Relaxed structures: Fm-3m Ag(110) on Pm-3m RuAl(110)

1 cell of Ag(110) on 1 of RuAl(110), with [1-10] along [001]; the film is strained by +3.2% and +3.2% in the plane and −2.0% along its normal. The learned potential PET-MAD placed the film on the substrate, for up to three pairs of terminations. DFT then relaxed up to 6 Å on each side of the interface, with the rest of the substrate held and the rest of the film rigid, and the same atoms of each slab alone.

The slab of Pm-3m RuAl(110) alone (6 Al and 6 Ru atoms), relaxed in r2SCAN+rVV10:
12
Lattice="2.9786 0 0 0 4.2124 0 0 0 24" pbc="T T F"
Ru 0.003 2.103 6.769
Al 1.492 4.21 6.803
Al 1.491 2.102 8.841
Ru 0.002 4.208 8.875
Ru 0.001 2.105 10.944
Al 1.491 4.211 10.96
Al 1.491 2.105 13.05
Ru 0.002 4.211 13.051
Ru 0.001 2.104 15.136
Al 1.491 4.21 15.153
Ru 0.001 0.001 17.231
Al 1.491 2.107 17.232
